Relaxed crystal structures

Rb4Au2O (I4/mmm), relaxed in r2SCAN:
{"group": "I4/mmm", "cell": {"a": 5.478, "c": 17.283}, "sites": [["Rb", "4c", 0, 0.5, 0], ["Rb", "4e", 0, 0, 0.1552], ["Au", "4e", 0, 0, 0.3589], ["O", "2a", 0, 0, 0]]}

K4Au2O (I4/mmm), relaxed in r2SCAN:
{"group": "I4/mmm", "cell": {"a": 5.183, "c": 16.622}, "sites": [["K", "4c", 0, 0.5, 0], ["K", "4e", 0, 0, 0.1547], ["Au", "4e", 0, 0, 0.3567], ["O", "2a", 0, 0, 0]]}

Cs4Au2O (C2/m), relaxed in r2SCAN:
{"group": "C2/m", "cell": {"a": 13.924, "b": 4.474, "c": 9.511, "beta": 115.53}, "sites": [["Cs", "4i", 0.0605, 0, 0.3273], ["Cs", "4i", 0.6464, 0, 0.0468], ["Au", "4i", 0.6507, 0, 0.6624], ["O", "2a", 0, 0, 0]]}

Cs4Au2O (I4/mmm), relaxed in r2SCAN:
{"group": "I4/mmm", "cell": {"a": 5.802, "c": 17.906}, "sites": [["Cs", "4c", 0, 0.5, 0], ["Cs", "4e", 0, 0, 0.1543], ["Au", "4e", 0, 0, 0.3622], ["O", "2a", 0, 0, 0]]}

K4Au2O (P-62m), relaxed in r2SCAN:
{"group": "P-62m", "cell": {"a": 6.927, "c": 5.168}, "sites": [["K", "3f", 0.3556, 0, 0], ["K", "1b", 0, 0, 0.5], ["Au", "2d", "1/3", "2/3", 0.5], ["O", "1a", 0, 0, 0]]}

K4Ag2O (I4/mmm), relaxed in r2SCAN:
{"group": "I4/mmm", "cell": {"a": 5.269, "c": 17.144}, "sites": [["K", "4c", 0, 0.5, 0], ["K", "4e", 0, 0, 0.1503], ["Ag", "4e", 0, 0, 0.3531], ["O", "2a", 0, 0, 0]]}

Na4Au2O (I4/mmm), relaxed in r2SCAN:
{"group": "I4/mmm", "cell": {"a": 4.474, "c": 14.942}, "sites": [["Na", "4c", 0, 0.5, 0], ["Na", "4e", 0, 0, 0.152], ["Au", "4e", 0, 0, 0.3494], ["O", "2a", 0, 0, 0]]}
